Relaxed structures from a DFT study of Rh(acac)(CO) adsorbed on Al/Rh-terminated RhAl(110)

They can include metastable forms and reference structures, such as a clean host or a free molecule. Learned potentials proposed many of the starting structures, and made any amorphous part.

A slab (Al56C6H7O3Rh57), relaxed in rev-vdW-DF2 with the first 56 atoms held:
129
Lattice="14.6469 0 0 -4.8823 12.0831 0 0 0 25" pbc="T T F"
Al 3.662 0 6
Al 10.985 0 6
Rh 1.221 0.863 6
Rh 8.544 0.863 6
Al 6.103 1.726 6
Al 13.426 1.726 6
Rh 3.662 2.589 6
Rh 10.985 2.589 6
Al 1.221 3.452 6
Al 8.544 3.452 6
Rh -1.221 4.315 6
Rh 6.103 4.315 6
Al 3.662 5.178 6
Al 10.985 5.178 6
Rh 1.221 6.042 6
Rh 8.544 6.042 6
Al -1.221 6.905 6
Al 6.103 6.905 6
Rh 3.662 7.768 6
Rh 10.985 7.768 6
Al 1.221 8.631 6
Al 8.544 8.631 6
Rh -1.221 9.494 6
Rh 6.103 9.494 6
Al -3.662 10.357 6
Al 3.662 10.357 6
Rh 1.221 11.22 6
Rh 8.544 11.22 6
Al 0 0 8.114
Al 7.323 0 8.114
Rh 4.882 0.863 8.114
Rh 12.206 0.863 8.114
Al 2.441 1.726 8.114
Al 9.765 1.726 8.114
Rh 0 2.589 8.114
Rh 7.323 2.589 8.114
Al 4.882 3.452 8.114
Al 12.206 3.452 8.114
Rh 2.441 4.315 8.114
Rh 9.765 4.315 8.114
Al 0 5.178 8.114
Al 7.323 5.178 8.114
Rh -2.441 6.042 8.114
Rh 4.882 6.042 8.114
Al 2.441 6.905 8.114
Al 9.765 6.905 8.114
Rh 0 7.768 8.114
Rh 7.323 7.768 8.114
Al -2.441 8.631 8.114
Al 4.882 8.631 8.114
Rh 2.441 9.494 8.114
Rh 9.765 9.494 8.114
Al 0 10.357 8.114
Al 7.323 10.357 8.114
Rh -2.441 11.22 8.114
Rh 4.882 11.22 8.114
Al 3.653 0.005 10.228
Rh 8.57 0.825 10.21
Rh 1.214 0.865 10.18
Al 6.107 1.73 10.229
Al 13.425 1.725 10.235
Rh 3.661 2.585 10.171
Rh 10.987 2.588 10.179
Al 1.215 3.448 10.223
Al 8.546 3.449 10.232
Rh -1.223 4.315 10.174
Rh 6.102 4.329 10.178
Al 3.663 5.182 10.246
Al 10.987 5.18 10.235
Rh 8.556 6.035 10.177
Rh 1.228 6.063 10.229
Al -1.218 6.905 10.249
Al 6.109 6.903 10.242
Rh 10.987 7.766 10.184
Al 1.215 8.626 10.229
Al 8.552 8.629 10.229
Rh -1.223 9.483 10.182
Rh 6.079 9.524 10.206
Al -3.662 10.358 10.236
Al 3.655 10.355 10.213
Rh 1.207 11.23 10.154
Rh 8.543 11.22 10.179
Al 10.994 0.008 10.252
Rh 3.649 7.759 10.257
Rh 4.867 0.878 12.237
Rh 12.211 0.869 12.243
Rh -0.01 2.572 12.245
Rh 7.334 2.586 12.228
Rh 2.417 4.292 12.206
Rh 9.773 4.312 12.245
Rh 12.206 6.03 12.245
Rh 7.365 7.775 12.224
Rh 9.776 9.496 12.246
Rh 2.406 9.609 12.19
Rh -2.449 11.231 12.238
Al -0.019 5.14 12.348
Rh 4.976 5.915 12.265
Rh -0.048 7.875 12.264
Al 4.949 8.601 12.336
Al 7.277 0.054 12.422
Al 2.43 1.72 12.425
Al 9.758 1.757 12.415
Al 4.896 3.404 12.395
Al 12.206 3.452 12.415
Al 7.367 5.162 12.413
Al 9.779 6.902 12.43
Al -2.46 8.643 12.419
Al -0.021 10.424 12.369
Al 7.372 10.354 12.387
Rh 4.899 11.252 12.447
Al -4.876 12.079 12.43
Al 2.442 6.853 12.682
O 3.797 6.64 13.989
O 1.265 7.326 14.13
Rh 3.887 9.555 14.368
C 5.065 11.206 14.401
C 4.053 7.5 15.015
H 6.177 7.235 15.058
C 1.587 8.037 15.18
H -0.101 9.347 15.217
O 5.505 11.624 15.417
C 2.916 8.108 15.668
C 5.327 7.233 15.758
C 0.461 8.695 15.905
H 5.274 6.232 16.224
H -0.244 7.919 16.246
H 5.506 7.982 16.541
H 3.055 8.528 16.667
H 0.807 9.283 16.762

A slab (Al56C6H7O3Rh57), relaxed in rev-vdW-DF2 with the first 56 atoms held:
129
Lattice="14.6469 0 0 -4.8823 12.0831 0 0 0 25" pbc="T T F"
Al 3.662 0 6
Al 10.985 0 6
Rh 1.221 0.863 6
Rh 8.544 0.863 6
Al 6.103 1.726 6
Al 13.426 1.726 6
Rh 3.662 2.589 6
Rh 10.985 2.589 6
Al 1.221 3.452 6
Al 8.544 3.452 6
Rh -1.221 4.315 6
Rh 6.103 4.315 6
Al 3.662 5.178 6
Al 10.985 5.178 6
Rh 1.221 6.042 6
Rh 8.544 6.042 6
Al -1.221 6.905 6
Al 6.103 6.905 6
Rh 3.662 7.768 6
Rh 10.985 7.768 6
Al 1.221 8.631 6
Al 8.544 8.631 6
Rh -1.221 9.494 6
Rh 6.103 9.494 6
Al -3.662 10.357 6
Al 3.662 10.357 6
Rh 1.221 11.22 6
Rh 8.544 11.22 6
Al 0 0 8.114
Al 7.323 0 8.114
Rh 4.882 0.863 8.114
Rh 12.206 0.863 8.114
Al 2.441 1.726 8.114
Al 9.765 1.726 8.114
Rh 0 2.589 8.114
Rh 7.323 2.589 8.114
Al 4.882 3.452 8.114
Al 12.206 3.452 8.114
Rh 2.441 4.315 8.114
Rh 9.765 4.315 8.114
Al 0 5.178 8.114
Al 7.323 5.178 8.114
Rh -2.441 6.042 8.114
Rh 4.882 6.042 8.114
Al 2.441 6.905 8.114
Al 9.765 6.905 8.114
Rh 0 7.768 8.114
Rh 7.323 7.768 8.114
Al -2.441 8.631 8.114
Al 4.882 8.631 8.114
Rh 2.441 9.494 8.114
Rh 9.765 9.494 8.114
Al 0 10.357 8.114
Al 7.323 10.357 8.114
Rh -2.441 11.22 8.114
Rh 4.882 11.22 8.114
Rh 1.218 0.867 10.174
Rh 8.547 0.863 10.182
Al 6.104 1.726 10.238
Al 13.422 1.714 10.233
Rh 3.653 2.602 10.206
Rh 10.981 2.585 10.179
Al 8.539 3.447 10.236
Rh -1.229 4.306 10.179
Rh 6.1 4.313 10.181
Al 10.972 5.17 10.234
Rh 1.216 6.042 10.184
Rh 8.539 6.034 10.176
Al -1.236 6.904 10.231
Al 6.11 6.902 10.232
Rh 3.672 7.761 10.182
Rh 10.998 7.761 10.207
Al 8.551 8.628 10.23
Al 1.246 8.652 10.198
Rh -1.207 9.479 10.228
Rh 6.112 9.491 10.179
Al -3.653 10.349 10.239
Al 3.685 10.369 10.228
Rh 1.223 11.22 10.193
Rh 8.547 11.215 10.177
Al -1.225 12.077 10.239
Al 6.108 12.08 10.233
Al 1.228 3.452 10.257
Al 3.656 5.17 10.26
Rh 12.202 0.843 12.241
Rh 4.892 0.858 12.245
Rh -0.01 2.537 12.238
Rh 7.323 2.584 12.245
Rh 9.745 4.301 12.245
Rh 4.926 6.034 12.243
Rh 12.215 5.975 12.228
Rh 0.095 7.742 12.16
Rh 7.329 7.765 12.24
Rh 2.497 9.518 12.205
Rh 9.777 9.467 12.236
Rh -2.454 11.208 12.236
Rh 4.912 11.23 12.246
Rh 2.454 4.293 12.316
Al -0.047 5.085 12.337
Al 7.345 0.012 12.414
Al 2.447 1.7 12.411
Al 9.764 1.72 12.431
Al 4.891 3.442 12.43
Al 12.181 3.406 12.403
Al 7.333 5.165 12.429
Al 2.542 6.895 12.367
Al 9.73 6.891 12.363
Al 4.925 8.646 12.404
Al 7.348 10.346 12.432
Al 9.756 12.045 12.416
Al -0.009 10.408 12.478
Al -2.443 8.643 12.67
O -0.381 9.081 13.849
Rh 1.03 6.147 14.187
O -2.51 7.487 14.205
H 2.173 9.353 14.595
C 0.285 8.31 14.763
C 1.717 4.709 15.185
C -1.815 6.983 15.188
H 11.598 5.256 15.408
C 1.495 8.958 15.378
C -0.476 7.337 15.49
O 2.138 3.876 15.872
C 12.098 6.003 16.047
H 2.063 8.257 16.004
H 1.169 9.813 15.999
H -0.105 7.023 16.467
H 11.304 6.53 16.602
H -1.886 5.494 16.756

A slab (Al56C6H7O3Rh57), relaxed in rev-vdW-DF2 with the first 56 atoms held:
129
Lattice="14.6469 0 0 -4.8823 12.0831 0 0 0 25" pbc="T T F"
Al 3.662 0 6
Al 10.985 0 6
Rh 1.221 0.863 6
Rh 8.544 0.863 6
Al 6.103 1.726 6
Al 13.426 1.726 6
Rh 3.662 2.589 6
Rh 10.985 2.589 6
Al 1.221 3.452 6
Al 8.544 3.452 6
Rh -1.221 4.315 6
Rh 6.103 4.315 6
Al 3.662 5.178 6
Al 10.985 5.178 6
Rh 1.221 6.042 6
Rh 8.544 6.042 6
Al -1.221 6.905 6
Al 6.103 6.905 6
Rh 3.662 7.768 6
Rh 10.985 7.768 6
Al 1.221 8.631 6
Al 8.544 8.631 6
Rh -1.221 9.494 6
Rh 6.103 9.494 6
Al -3.662 10.357 6
Al 3.662 10.357 6
Rh 1.221 11.22 6
Rh 8.544 11.22 6
Al 0 0 8.114
Al 7.323 0 8.114
Rh 4.882 0.863 8.114
Rh 12.206 0.863 8.114
Al 2.441 1.726 8.114
Al 9.765 1.726 8.114
Rh 0 2.589 8.114
Rh 7.323 2.589 8.114
Al 4.882 3.452 8.114
Al 12.206 3.452 8.114
Rh 2.441 4.315 8.114
Rh 9.765 4.315 8.114
Al 0 5.178 8.114
Al 7.323 5.178 8.114
Rh -2.441 6.042 8.114
Rh 4.882 6.042 8.114
Al 2.441 6.905 8.114
Al 9.765 6.905 8.114
Rh 0 7.768 8.114
Rh 7.323 7.768 8.114
Al -2.441 8.631 8.114
Al 4.882 8.631 8.114
Rh 2.441 9.494 8.114
Rh 9.765 9.494 8.114
Al 0 10.357 8.114
Al 7.323 10.357 8.114
Rh -2.441 11.22 8.114
Rh 4.882 11.22 8.114
Al 3.637 -0.001 10.218
Rh 1.226 0.861 10.202
Rh 8.559 0.86 10.174
Al 13.432 1.724 10.23
Al 6.13 1.753 10.19
Rh 3.676 2.577 10.226
Rh 10.994 2.587 10.18
Al 1.233 3.445 10.242
Al 8.568 3.471 10.226
Rh -1.216 4.312 10.178
Rh 6.105 4.316 10.19
Al 3.66 5.17 10.245
Al 10.992 5.177 10.233
Rh 1.223 6.043 10.18
Rh 8.548 6.045 10.183
Al -1.223 6.893 10.236
Al 6.099 6.901 10.24
Rh 3.632 7.805 10.236
Rh 10.983 7.764 10.182
Al 8.536 8.624 10.235
Rh -1.233 9.486 10.179
Rh 6.096 9.488 10.182
Al -3.682 10.347 10.225
Rh 1.229 11.196 10.19
Rh 8.535 11.21 10.175
Al 6.111 12.079 10.229
Al 1.211 8.624 10.256
Al 3.663 10.357 10.262
Rh 4.97 0.825 12.121
Rh 12.207 0.859 12.24
Rh 0.011 2.565 12.237
Rh 7.379 2.627 12.198
Rh 2.445 4.289 12.248
Rh 9.796 4.33 12.246
Rh 4.892 6.023 12.248
Rh 12.207 6.024 12.243
Rh -0.007 7.726 12.242
Rh 7.32 7.758 12.246
Rh 9.741 9.48 12.241
Rh -2.454 11.156 12.211
Rh 4.93 11.214 12.242
Al 7.438 0.054 12.324
Al -0.082 10.288 12.34
Al 9.81 1.752 12.412
Al 12.229 3.442 12.43
Al 0.001 5.143 12.415
Al 7.343 5.193 12.424
Al 2.453 6.865 12.419
Al 9.766 6.901 12.432
Al -2.468 8.589 12.412
Al 4.904 8.607 12.432
Al 7.333 10.339 12.428
Al 9.721 12.073 12.358
Al 4.878 3.473 12.543
Rh 2.445 9.491 12.457
Al 2.441 1.733 12.685
O 4.595 2.081 13.874
Rh 1.129 11.341 14.121
O 2.379 0.552 14.162
C 2.367 9.745 14.465
C 5.23 1.258 14.789
H 7.081 2.363 14.758
C 3.049 0.022 15.171
H -3.055 10.362 15.332
C 4.384 0.315 15.481
C 6.395 1.904 15.493
O 2.83 9.403 15.492
C -2.625 11.137 15.991
H 6.967 1.181 16.094
H 6.026 2.702 16.164
H -0.126 11.992 16.425
H -3.475 11.657 16.461
H -2.017 10.657 16.767

A slab (Al56C6H7O3Rh57), relaxed in rev-vdW-DF2 with the first 56 atoms held:
129
Lattice="14.6469 0 0 -4.8823 12.0831 0 0 0 25" pbc="T T F"
Al 3.662 0 6
Al 10.985 0 6
Rh 1.221 0.863 6
Rh 8.544 0.863 6
Al 6.103 1.726 6
Al 13.426 1.726 6
Rh 3.662 2.589 6
Rh 10.985 2.589 6
Al 1.221 3.452 6
Al 8.544 3.452 6
Rh -1.221 4.315 6
Rh 6.103 4.315 6
Al 3.662 5.178 6
Al 10.985 5.178 6
Rh 1.221 6.042 6
Rh 8.544 6.042 6
Al -1.221 6.905 6
Al 6.103 6.905 6
Rh 3.662 7.768 6
Rh 10.985 7.768 6
Al 1.221 8.631 6
Al 8.544 8.631 6
Rh -1.221 9.494 6
Rh 6.103 9.494 6
Al -3.662 10.357 6
Al 3.662 10.357 6
Rh 1.221 11.22 6
Rh 8.544 11.22 6
Al 0 0 8.114
Al 7.323 0 8.114
Rh 4.882 0.863 8.114
Rh 12.206 0.863 8.114
Al 2.441 1.726 8.114
Al 9.765 1.726 8.114
Rh 0 2.589 8.114
Rh 7.323 2.589 8.114
Al 4.882 3.452 8.114
Al 12.206 3.452 8.114
Rh 2.441 4.315 8.114
Rh 9.765 4.315 8.114
Al 0 5.178 8.114
Al 7.323 5.178 8.114
Rh -2.441 6.042 8.114
Rh 4.882 6.042 8.114
Al 2.441 6.905 8.114
Al 9.765 6.905 8.114
Rh 0 7.768 8.114
Rh 7.323 7.768 8.114
Al -2.441 8.631 8.114
Al 4.882 8.631 8.114
Rh 2.441 9.494 8.114
Rh 9.765 9.494 8.114
Al 0 10.357 8.114
Al 7.323 10.357 8.114
Rh -2.441 11.22 8.114
Rh 4.882 11.22 8.114
Al 3.666 0.006 10.234
Al 10.984 0 10.232
Rh 1.225 0.861 10.175
Rh 8.544 0.862 10.172
Al 6.096 1.723 10.227
Al 13.431 1.73 10.233
Rh 3.662 2.594 10.18
Rh 10.992 2.583 10.173
Al 8.537 3.448 10.231
Al 1.219 3.451 10.233
Rh 6.106 4.323 10.201
Rh -1.241 4.35 10.209
Al 3.657 5.176 10.231
Al 10.978 5.173 10.235
Rh 1.219 6.044 10.18
Rh 8.516 6.047 10.22
Al -1.209 6.917 10.246
Rh 11.003 7.745 10.191
Rh 3.658 7.769 10.176
Al 1.225 8.635 10.235
Rh -1.223 9.494 10.191
Rh 6.113 9.474 10.185
Al -3.656 10.357 10.241
Al 3.66 10.36 10.231
Rh 1.22 11.217 10.178
Rh 8.55 11.218 10.181
Al 6.1 6.904 10.265
Al 8.548 8.63 10.256
Rh 4.884 0.865 12.242
Rh 12.21 0.871 12.242
Rh 0.007 2.588 12.232
Rh 7.31 2.56 12.218
Rh 2.433 4.313 12.241
Rh 9.777 4.275 12.209
Rh 4.849 6.04 12.237
Rh 0.025 7.782 12.239
Rh 2.443 9.505 12.245
Rh 9.756 9.554 12.242
Rh 4.873 11.225 12.235
Rh -2.428 11.254 12.24
Al 9.724 6.881 12.294
Rh 7.3 7.834 12.348
Al 0.004 0.027 12.416
Al 2.448 1.742 12.432
Al 9.768 1.705 12.398
Al 4.867 3.44 12.412
Al 12.224 3.427 12.404
Al 0.032 5.16 12.407
Rh -2.392 6.017 12.375
Al 2.435 6.906 12.418
Al -2.415 8.697 12.407
Al 4.847 8.651 12.37
Al 0.015 10.378 12.422
Al 7.302 10.404 12.36
Al 2.435 12.078 12.424
Al 7.276 5.152 12.559
Rh 10.956 7.613 14.196
O 7.598 5.159 14.42
C -2.396 6.128 14.372
H 6.519 7.574 14.542
C 7.623 7.512 14.619
C 8.031 6.197 15.036
C 8.292 8.687 15.137
O 9.56 8.771 15.219
H 6.477 9.868 15.312
O -1.973 5.674 15.38
H 8.009 10.785 15.553
C 7.5 9.825 15.713
H 9.849 5.509 15.915
C 8.879 5.928 16.237
H 8.384 5.145 16.832
H 7.426 9.661 16.803
H 9.065 6.815 16.852
